Relaxed structures from a DFT study of Sn on P's site at the antiphase boundary on (110) in InP (F-43m)

They can include metastable forms and reference structures, such as a clean host or a free molecule. Learned potentials proposed many of the starting structures, and made any amorphous part.

A guest at one site (In96P95Sn, charge -1), relaxed in r2SCAN:
192
Lattice="0 11.8138 0 -12.5304 0 0 0 0 33.4291" pbc="T T T"
In -10.442 3.279 1.04
P -4.177 4.736 0.976
P -8.354 4.761 0.983
P 0 4.761 0.983
P -8.353 10.674 0.987
P -4.177 10.692 0.987
P -0.001 10.674 0.987
In -6.274 3.275 1.078
In -2.08 3.276 1.078
In -10.442 9.202 1.072
In -6.257 9.211 1.062
In -2.097 9.211 1.062
In -8.334 6.278 3.044
In -0.019 6.278 3.044
In -12.518 0.336 3.083
In -8.366 0.336 3.083
In -4.177 0.334 3.092
P -10.442 1.829 3.126
In -4.177 6.214 3.054
P -6.234 7.718 3.13
P -2.12 7.718 3.13
P -6.27 1.805 3.173
P -2.084 1.805 3.173
P -10.442 7.724 3.154
P -8.329 4.825 5.105
P -4.177 4.76 5.137
P -0.024 4.825 5.105
P -8.321 10.619 5.114
P -0.033 10.618 5.114
In -10.442 3.387 5.196
P -4.177 10.666 5.161
In -6.28 3.312 5.268
In -2.073 3.312 5.268
In -10.442 9.205 5.274
In -6.246 9.17 5.255
In -2.108 9.17 5.255
In -8.229 0.114 7.301
In -0.122 0.114 7.3
In -4.176 0.187 7.346
P -6.221 1.726 7.347
P -2.13 1.726 7.347
In -12.526 6.072 7.332
In -8.357 6.072 7.332
In -4.177 6.07 7.329
Sn -10.44 1.699 7.351
P -10.442 7.623 7.357
P -6.26 7.606 7.363
P -2.093 7.606 7.363
P -6.272 2.698 9.34
P -2.081 2.698 9.34
P -10.441 8.623 9.34
In -8.303 10.113 9.344
In -0.049 10.114 9.344
In -4.177 4.22 9.368
In -12.528 4.261 9.415
In -8.356 4.261 9.415
P -6.234 8.561 9.37
P -2.118 8.561 9.37
In -4.176 10.128 9.363
P -10.442 2.817 9.607
In -6.275 1.114 11.417
In -2.077 1.114 11.418
In -10.441 7.047 11.424
In -10.441 1.141 11.515
In -6.233 7.023 11.462
In -2.118 7.023 11.462
P -12.521 11.463 11.534
P -8.361 11.463 11.534
P -4.176 11.473 11.543
P -4.176 5.528 11.567
P -8.334 5.605 11.588
P -0.017 5.605 11.588
P -6.274 2.609 13.527
P -2.078 2.609 13.527
P -10.441 8.535 13.533
P -6.254 8.542 13.543
P -2.098 8.542 13.543
P -10.441 2.624 13.611
In -12.528 4.099 13.632
In -8.354 4.099 13.632
In -4.176 4.066 13.635
In -8.351 10.008 13.613
In -4.176 10.024 13.629
In -0.001 10.008 13.613
In -6.273 1.147 15.624
In -2.079 1.147 15.624
In -10.441 7.056 15.619
In -6.26 7.056 15.624
In -2.092 7.056 15.624
In -10.441 1.143 15.673
P -8.35 5.584 15.714
P -4.176 5.573 15.703
P -0.002 5.584 15.714
P -12.529 11.479 15.709
P -8.354 11.479 15.71
P -4.176 11.499 15.713
P -6.267 2.628 17.718
P -2.086 2.628 17.718
P -10.442 8.531 17.719
P -6.26 8.532 17.722
P -2.092 8.532 17.722
P -10.442 2.632 17.751
In -8.352 4.107 17.797
In -4.176 4.101 17.791
In 0 4.107 17.797
In -8.351 10.003 17.792
In -4.176 10.012 17.791
In -0.001 10.003 17.792
In -10.442 1.142 19.808
In -6.267 1.145 19.789
In -2.087 1.146 19.789
In -10.442 7.052 19.791
In -6.263 7.052 19.793
In -2.09 7.052 19.793
P -8.352 5.581 19.897
P -4.176 5.575 19.892
P -0.001 5.581 19.897
P -8.353 11.482 19.892
P -4.176 11.487 19.891
P 0 11.482 19.892
P -10.442 2.617 21.878
P -6.266 2.615 21.868
P -2.087 2.616 21.868
P -10.442 8.524 21.868
P -6.263 8.524 21.869
P -2.09 8.524 21.869
In -8.353 4.083 21.984
In -4.177 4.081 21.981
In 0 4.083 21.983
In -8.352 9.989 21.982
In -4.177 9.992 21.981
In -0.001 9.989 21.981
In -6.266 1.291 24.047
In -2.088 1.291 24.047
In -10.442 7.198 24.047
In -6.264 7.198 24.047
In -2.09 7.197 24.047
In -10.442 1.289 24.052
P -8.353 5.661 24.066
P -4.177 5.657 24.066
P -0.001 5.661 24.066
P -8.353 11.565 24.066
P -4.177 11.568 24.066
P 0 11.565 24.066
In -10.442 3.146 26.076
In -6.267 3.143 26.08
In -2.088 3.143 26.08
P -8.354 4.683 26.057
P -4.177 4.68 26.058
P -0.001 4.683 26.057
In -10.442 9.051 26.079
In -6.264 9.051 26.078
In -2.09 9.051 26.078
P -8.353 10.588 26.058
P -4.177 10.591 26.058
P -0.001 10.588 26.058
In -8.354 0.35 28.144
In -0.001 0.35 28.144
In -4.177 0.352 28.146
In -8.353 6.261 28.142
In -4.177 6.256 28.144
In -0.001 6.261 28.142
P -10.442 1.816 28.248
P -6.266 1.818 28.257
P -2.088 1.818 28.258
P -10.442 7.724 28.255
P -6.263 7.725 28.254
P -2.091 7.725 28.254
P -8.354 4.767 30.229
P -4.177 4.763 30.233
P 0 4.767 30.229
P -8.353 10.665 30.229
P -4.177 10.672 30.234
P -0.001 10.665 30.229
In -10.442 3.293 30.319
In -6.268 3.292 30.335
In -2.086 3.292 30.335
In -10.442 9.193 30.335
In -6.263 9.195 30.333
In -2.091 9.195 30.333
In -12.529 0.329 32.329
In -8.356 0.329 32.329
In -4.177 0.345 32.33
In -8.352 6.24 32.333
In -4.177 6.236 32.336
In -0.002 6.24 32.333
P -10.442 1.805 32.376
P -6.271 1.808 32.402
P -2.083 1.808 32.402
P -10.442 7.714 32.407
P -6.262 7.716 32.404
P -2.092 7.716 32.404

A guest at one site (In96P95Sn, charge -1), relaxed in r2SCAN:
192
Lattice="0 11.8138 0 -12.5304 0 0 0 0 33.4291" pbc="T T T"
P -0.002 4.765 0.912
P -8.359 4.758 0.999
P -4.175 4.759 0.998
In -10.425 9.226 1.046
In -2.109 9.226 1.045
P -8.323 10.664 0.952
P -4.21 10.664 0.952
P -0.001 10.675 0.982
In -10.45 3.284 1.087
In -6.267 3.287 1.088
In -2.084 3.284 1.086
In -6.267 9.16 1.061
In -0.001 6.317 2.943
In -8.337 0.298 3.049
In -4.196 0.298 3.049
In -0.001 0.338 3.076
P -10.406 1.761 3.146
P -2.126 1.761 3.145
In -8.37 6.241 3.083
In -4.163 6.242 3.082
P -10.423 7.766 3.124
P -2.109 7.766 3.124
P -6.266 1.796 3.17
P -6.266 7.704 3.166
P -8.347 10.663 5.15
P -4.184 10.663 5.15
P 0 10.668 5.15
P -8.327 4.761 5.152
P -4.203 4.762 5.151
Sn 0.001 4.791 5.153
In -10.355 3.212 5.288
In -2.174 3.213 5.287
In -6.265 3.315 5.26
In -10.444 9.197 5.271
In -6.265 9.19 5.272
In -2.087 9.197 5.271
In -4.216 0.145 7.35
In 0.001 0.174 7.332
In -8.374 6.092 7.327
In -4.155 6.092 7.326
In -8.313 0.144 7.35
P -10.4 1.651 7.389
P -6.264 1.726 7.351
P -2.128 1.652 7.389
In 0.001 6.213 7.438
P -6.264 7.611 7.369
P -10.428 7.68 7.421
P -2.1 7.68 7.42
P -10.445 2.69 9.347
P -6.264 2.706 9.343
P -2.083 2.69 9.346
In -8.364 4.233 9.356
In -4.165 4.233 9.355
In 0.001 4.265 9.367
P -6.264 8.569 9.373
P -10.41 8.661 9.406
P -2.118 8.661 9.405
In -8.308 10.148 9.405
In -4.22 10.148 9.405
In 0.001 10.16 9.387
In -10.441 1.138 11.436
In -2.087 1.138 11.436
In -6.264 1.15 11.44
In -10.445 7.032 11.439
In -6.264 6.998 11.441
In -2.082 7.032 11.439
P -12.529 5.558 11.584
P -8.363 5.552 11.551
P -4.165 5.552 11.551
P -12.529 11.488 11.569
P -8.343 11.495 11.573
P -4.184 11.495 11.572
P -10.444 2.622 13.545
P -6.263 2.635 13.544
P -2.083 2.622 13.545
P -10.439 8.53 13.539
P -6.264 8.521 13.527
P -2.088 8.53 13.539
In -8.359 4.097 13.631
In -4.168 4.097 13.631
In -12.529 10.004 13.628
In -8.349 10.003 13.627
In -4.178 10.003 13.627
In -12.529 4.101 13.653
In -10.44 1.142 15.628
In -6.263 1.147 15.624
In -2.087 1.142 15.628
In -10.441 7.058 15.63
In -6.263 7.054 15.623
In -2.086 7.058 15.63
P -12.529 5.585 15.728
P -8.353 5.582 15.709
P -4.174 5.582 15.709
P -12.529 11.483 15.712
P -8.349 11.483 15.71
P -4.178 11.483 15.71
P -10.441 2.624 17.72
P -6.264 2.626 17.718
P -2.087 2.624 17.72
P -10.439 8.534 17.723
P -6.264 8.53 17.718
P -2.088 8.535 17.723
In -12.529 4.099 17.803
In -8.353 4.1 17.792
In -4.175 4.1 17.792
In -12.529 10.007 17.797
In -8.35 10.007 17.795
In -4.177 10.007 17.795
In -10.44 1.142 19.792
In -6.264 1.145 19.79
In -2.089 1.142 19.792
In -10.441 7.05 19.792
In -6.264 7.048 19.79
In -2.088 7.05 19.792
P -8.353 5.575 19.891
P -4.176 5.575 19.89
P 0.001 5.577 19.895
P -8.351 11.484 19.892
P -4.178 11.484 19.892
P 0.001 11.484 19.893
P -10.441 2.614 21.866
P -6.265 2.616 21.866
P -2.088 2.614 21.866
P -10.441 8.523 21.866
P -6.265 8.52 21.866
P -2.089 8.523 21.866
In -8.354 4.081 21.982
In -4.176 4.081 21.982
In 0.001 4.079 21.98
In -8.352 9.988 21.981
In -4.178 9.988 21.981
In 0.001 9.988 21.982
In -10.442 1.29 24.047
In -6.265 1.292 24.046
In -2.089 1.29 24.047
In -10.443 7.197 24.045
In -6.265 7.196 24.047
In -2.088 7.197 24.044
P -8.354 5.658 24.064
P -4.177 5.658 24.064
P 0 5.658 24.054
P -8.353 11.567 24.062
P -4.178 11.567 24.062
P 0 11.567 24.063
P -0.001 4.683 26.044
In -10.443 3.144 26.078
In -6.266 3.145 26.079
In -2.089 3.144 26.078
P -8.355 4.683 26.056
P -4.177 4.683 26.056
In -6.266 9.049 26.078
In -10.442 9.053 26.074
In -2.09 9.053 26.074
P -8.353 10.589 26.052
P -4.179 10.588 26.052
P -0.001 10.588 26.053
In -4.181 0.35 28.14
In -0.001 0.348 28.144
In -8.352 0.35 28.14
In -8.358 6.262 28.144
In -4.175 6.262 28.143
In -0.001 6.264 28.119
P -10.444 7.73 28.249
P -2.089 7.73 28.249
P -10.442 1.813 28.25
P -6.266 1.82 28.254
P -2.091 1.812 28.25
P -6.266 7.725 28.254
P -8.361 4.764 30.228
P -4.172 4.764 30.227
P -0.002 4.755 30.184
P -8.351 10.672 30.228
P -4.183 10.672 30.228
P -0.002 10.672 30.233
In -10.445 3.285 30.329
In -6.267 3.303 30.328
In -2.089 3.285 30.329
In -10.441 9.2 30.331
In -6.267 9.193 30.337
In -2.093 9.2 30.331
In -8.346 0.35 32.32
In -4.188 0.35 32.32
In -0.002 0.341 32.333
In -8.365 6.23 32.338
In -4.169 6.23 32.337
In -0.002 6.233 32.275
P -10.441 1.813 32.404
P -6.267 1.832 32.4
P -2.092 1.813 32.404
P -10.446 7.715 32.395
P -6.267 7.691 32.393
P -2.087 7.715 32.395

A guest at one site (In96P95Sn, charge -1), relaxed in r2SCAN:
192
Lattice="0 11.8138 0 -12.5304 0 0 0 0 33.4291" pbc="T T T"
In -10.441 3.356 1.002
P -4.176 4.743 0.989
P -8.329 4.808 0.954
P -0.023 4.807 0.954
In -6.238 9.15 1.045
In -2.115 9.15 1.045
P -8.314 10.603 0.959
P -0.039 10.603 0.959
P -4.176 10.66 0.997
In -6.28 3.282 1.084
In -2.073 3.282 1.084
In -10.441 9.188 1.069
In -8.254 0.232 3.066
In -0.098 0.232 3.065
In -4.176 0.336 3.08
In -8.35 6.24 3.069
In -4.176 6.222 3.071
In -0.003 6.24 3.069
Sn -10.441 1.789 3.211
P -6.237 1.797 3.173
P -2.116 1.797 3.173
P -10.442 7.713 3.167
P -6.253 7.708 3.166
P -2.099 7.707 3.166
P -8.325 4.833 5.192
P -4.176 4.76 5.158
P -0.027 4.833 5.192
P -8.311 10.615 5.179
P -0.041 10.615 5.179
P -4.176 10.659 5.154
In -6.279 3.305 5.257
In -2.072 3.305 5.258
In -10.442 9.207 5.264
In -6.242 9.164 5.295
In -2.11 9.164 5.295
In -10.441 3.401 5.382
In -12.511 0.204 7.311
In -8.372 0.204 7.311
In -4.176 0.189 7.32
In -4.176 6.066 7.348
P -6.269 1.724 7.353
P -2.084 1.724 7.353
P -10.442 1.776 7.414
In -8.338 6.125 7.365
In -0.014 6.125 7.365
P -10.442 7.64 7.375
P -6.24 7.624 7.407
P -2.113 7.624 7.407
P -6.274 2.695 9.35
P -2.078 2.695 9.35
P -10.442 2.697 9.427
In -12.52 4.242 9.377
In -8.363 4.242 9.377
In -4.176 4.217 9.371
P -10.442 8.625 9.362
P -6.257 8.635 9.376
P -2.096 8.635 9.376
In -12.526 10.171 9.357
In -8.357 10.171 9.357
In -4.176 10.175 9.378
In -6.273 1.128 11.434
In -2.08 1.128 11.434
In -10.442 7.039 11.433
In -6.261 7.041 11.438
In -2.092 7.041 11.438
In -10.442 1.12 11.477
P -4.177 5.566 11.548
P -8.35 5.576 11.56
P -0.003 5.576 11.56
P -8.353 11.469 11.563
P -4.177 11.49 11.566
P 0 11.469 11.563
P -6.267 2.626 13.532
P -2.087 2.627 13.532
P -10.442 8.528 13.536
P -6.261 8.529 13.541
P -2.093 8.529 13.541
P -10.442 2.629 13.557
In -8.353 4.103 13.63
In -4.177 4.1 13.622
In -0.001 4.103 13.63
In -8.351 9.999 13.63
In -4.177 10.008 13.629
In -0.002 9.999 13.63
In -10.442 1.147 15.637
In -6.267 1.149 15.622
In -2.087 1.149 15.622
In -10.442 7.054 15.627
In -6.263 7.053 15.629
In -2.091 7.053 15.629
P -8.353 5.582 15.711
P -4.177 5.576 15.706
P -0.001 5.582 15.711
P -8.353 11.486 15.707
P -4.177 11.49 15.707
P 0 11.486 15.707
P -10.442 2.627 17.723
P -6.266 2.625 17.716
P -2.088 2.625 17.716
P -10.442 8.534 17.717
P -6.264 8.533 17.718
P -2.09 8.533 17.718
In -8.353 4.101 17.794
In -4.177 4.099 17.792
In -0.001 4.101 17.794
In -8.353 10.007 17.793
In -4.177 10.01 17.793
In -0.001 10.007 17.793
In -10.442 1.142 19.791
In -6.266 1.144 19.79
In -2.088 1.144 19.79
In -10.442 7.051 19.79
In -6.264 7.05 19.79
In -2.09 7.051 19.791
P -8.353 5.578 19.889
P -4.177 5.575 19.888
P -0.001 5.578 19.889
P -8.354 11.483 19.888
P -4.177 11.485 19.889
P -0.001 11.483 19.888
P -10.442 2.616 21.86
P -6.266 2.614 21.864
P -2.088 2.615 21.864
P -10.442 8.523 21.863
P -6.264 8.523 21.863
P -2.09 8.523 21.863
In -8.354 4.081 21.98
In -4.177 4.079 21.981
In 0 4.081 21.98
In -8.353 9.988 21.981
In -4.177 9.991 21.981
In -0.001 9.988 21.981
In -10.442 1.289 24.039
In -6.267 1.292 24.048
In -2.088 1.292 24.047
In -10.442 7.198 24.044
In -6.263 7.198 24.043
In -2.091 7.198 24.043
P -8.353 5.662 24.056
P -4.177 5.657 24.061
P -0.002 5.662 24.056
P -8.354 11.564 24.061
P -4.177 11.568 24.061
P -0.001 11.564 24.061
P -8.354 4.687 26.048
P 0 4.687 26.048
P -8.353 10.584 26.05
P -0.001 10.584 26.05
In -6.268 3.147 26.078
In -2.086 3.147 26.078
In -10.442 3.15 26.058
P -4.177 4.681 26.053
In -10.442 9.048 26.078
In -2.092 9.05 26.074
In -6.262 9.05 26.074
P -4.177 10.591 26.052
In -12.528 0.345 28.14
In -8.356 0.345 28.14
In -4.177 0.362 28.138
In -8.352 6.26 28.142
In -4.177 6.255 28.146
In -0.002 6.259 28.142
P -10.442 1.813 28.22
P -6.272 1.815 28.248
P -2.082 1.815 28.248
P -6.262 7.726 28.249
P -2.091 7.726 28.249
P -10.442 7.725 28.254
P -4.177 4.733 30.214
P -12.529 4.76 30.221
P -8.355 4.76 30.221
P -8.353 10.673 30.231
P -4.177 10.691 30.227
P -0.001 10.673 30.231
In -10.442 3.279 30.298
In -6.275 3.277 30.336
In -2.078 3.277 30.336
In -10.442 9.201 30.334
In -6.256 9.212 30.321
In -2.097 9.212 30.321
In -12.521 0.33 32.347
In -8.362 0.33 32.347
In -4.177 0.334 32.347
In -4.176 6.199 32.315
In -8.333 6.265 32.308
In -0.019 6.265 32.308
P -10.442 1.819 32.363
P -6.27 1.804 32.413
P -2.083 1.803 32.413
P -10.442 7.713 32.394
P -6.231 7.705 32.364
P -2.121 7.705 32.364

A guest at one site (In96P95Sn, charge -1), relaxed in r2SCAN:
192
Lattice="0 11.8138 0 -12.5304 0 0 0 0 33.4291" pbc="T T T"
P -8.326 4.747 1
P -4.203 4.747 1
Sn 0.001 4.756 0.976
P -8.345 10.655 0.997
P -4.184 10.655 0.997
P 0.001 10.664 1.002
In -10.35 3.189 1.089
In -2.179 3.189 1.089
In -6.264 3.289 1.074
In -10.443 9.184 1.076
In -6.265 9.173 1.075
In -2.087 9.184 1.076
In -8.327 0.29 3.101
In -4.202 0.29 3.101
In 0.001 0.33 3.083
In -8.367 6.238 3.068
In -4.161 6.238 3.068
P -10.403 1.744 3.214
P -2.126 1.744 3.214
P -6.264 1.799 3.173
In 0.001 6.326 3.163
P -6.264 7.699 3.177
P -10.415 7.766 3.219
P -2.114 7.766 3.219
P -8.357 4.767 5.152
P -4.172 4.767 5.152
P 0.001 4.789 5.211
P -8.316 10.669 5.2
P -4.213 10.669 5.2
P 0.001 10.675 5.171
In -10.451 3.305 5.255
In -6.264 3.304 5.257
In -2.077 3.305 5.255
In -10.419 9.241 5.296
In -6.264 9.167 5.286
In -2.11 9.241 5.296
In 0.001 0.199 7.335
In -8.367 6.087 7.331
In -4.161 6.087 7.331
In -8.344 0.209 7.35
In -4.184 0.209 7.35
P -10.44 1.734 7.365
P -6.264 1.749 7.373
P -2.088 1.734 7.365
In 0.001 6.098 7.379
P -10.443 7.64 7.373
P -6.264 7.604 7.376
P -2.085 7.64 7.373
P -10.443 2.702 9.362
P -6.264 2.722 9.365
P -2.085 2.702 9.362
In -8.361 4.246 9.372
In -4.166 4.246 9.371
In 0.001 4.244 9.398
P -10.438 8.617 9.364
P -6.264 8.608 9.354
P -2.09 8.617 9.364
In -8.35 10.154 9.369
In -4.178 10.154 9.369
In 0.001 10.156 9.367
In -10.44 1.124 11.436
In -6.264 1.132 11.434
In -2.088 1.124 11.436
In -10.442 7.038 11.439
In -6.264 7.036 11.434
In -2.086 7.038 11.438
P -12.529 5.572 11.576
P -8.354 5.572 11.556
P -4.174 5.572 11.556
P -12.529 11.473 11.557
P -8.349 11.475 11.557
P -4.179 11.475 11.557
P -10.44 2.621 13.532
P -6.264 2.625 13.532
P -2.087 2.621 13.532
P -10.44 8.532 13.535
P -6.264 8.528 13.532
P -2.088 8.532 13.535
In -12.529 4.095 13.638
In -8.353 4.098 13.625
In -4.174 4.098 13.625
In -12.529 10.004 13.628
In -8.35 10.005 13.628
In -4.177 10.005 13.628
In -10.439 1.147 15.624
In -6.264 1.149 15.624
In -2.088 1.147 15.624
In -10.44 7.055 15.625
In -6.264 7.053 15.624
In -2.087 7.055 15.625
P -12.529 5.581 15.709
P -8.353 5.579 15.703
P -4.175 5.579 15.703
P -12.529 11.487 15.704
P -8.351 11.487 15.705
P -4.177 11.487 15.705
P -10.441 2.625 17.713
P -6.264 2.628 17.713
P -2.087 2.625 17.713
P -10.44 8.535 17.713
P -6.264 8.531 17.713
P -2.088 8.535 17.713
In -12.529 4.1 17.791
In -8.353 4.101 17.791
In -4.175 4.101 17.791
In -12.529 10.009 17.792
In -8.351 10.008 17.792
In -4.177 10.008 17.792
In -10.439 1.143 19.789
In -6.264 1.147 19.789
In -2.089 1.143 19.789
In -6.264 7.05 19.789
In -10.44 7.052 19.787
In -2.088 7.052 19.787
P -8.353 5.577 19.885
P -4.175 5.577 19.885
P 0.001 5.579 19.878
P -8.351 11.485 19.884
P -4.178 11.485 19.884
P 0.001 11.485 19.885
P -10.44 2.614 21.861
P -6.264 2.619 21.862
P -2.088 2.614 21.861
P -10.44 8.526 21.856
P -6.264 8.521 21.861
P -2.089 8.526 21.856
In -8.354 4.083 21.981
In -4.174 4.083 21.981
In 0.001 4.079 21.966
In -8.351 9.99 21.978
In -4.178 9.99 21.978
In 0.001 9.99 21.979
In -10.442 1.29 24.046
In -6.265 1.295 24.046
In -2.088 1.29 24.046
P 0.001 5.663 24.028
In -10.444 7.204 24.039
In -6.264 7.2 24.047
In -2.086 7.204 24.039
P -8.355 5.664 24.058
P -4.174 5.664 24.058
P -8.351 11.567 24.055
P -4.178 11.567 24.055
P 0.001 11.565 24.059
P -8.358 4.682 26.046
P -4.171 4.682 26.046
P 0.001 4.686 26.015
P -8.351 10.593 26.048
P -4.178 10.593 26.048
In -10.445 3.144 26.077
In -2.084 3.144 26.077
In -6.265 3.156 26.072
In -10.439 9.054 26.076
In -6.265 9.052 26.081
In -2.09 9.054 26.076
P 0.001 10.591 26.052
In -8.344 0.369 28.13
In -4.186 0.369 28.13
In 0 0.36 28.144
In -8.364 6.246 28.149
In -4.166 6.246 28.149
In 0 6.255 28.095
P -6.265 1.843 28.248
P -10.443 7.725 28.245
P -6.265 7.695 28.238
P -2.086 7.725 28.245
P -10.439 1.823 28.253
P -2.09 1.823 28.253
P -8.359 4.759 30.243
P -4.171 4.759 30.243
P 0 4.765 30.157
P -8.318 10.663 30.189
P -4.212 10.663 30.189
P 0 10.675 30.223
In -10.421 9.23 30.307
In -6.265 9.156 30.319
In -2.109 9.23 30.307
In -10.449 3.285 30.352
In -6.265 3.29 30.35
In -2.08 3.285 30.352
In 0.001 6.315 32.209
In -8.331 0.29 32.308
In -4.199 0.29 32.308
In 0.001 0.33 32.338
In -8.37 6.237 32.347
In -4.159 6.237 32.347
P -10.402 1.749 32.388
P -2.127 1.749 32.388
P -6.265 1.794 32.412
P -6.265 7.698 32.407
P -10.421 7.766 32.367
P -2.108 7.766 32.367
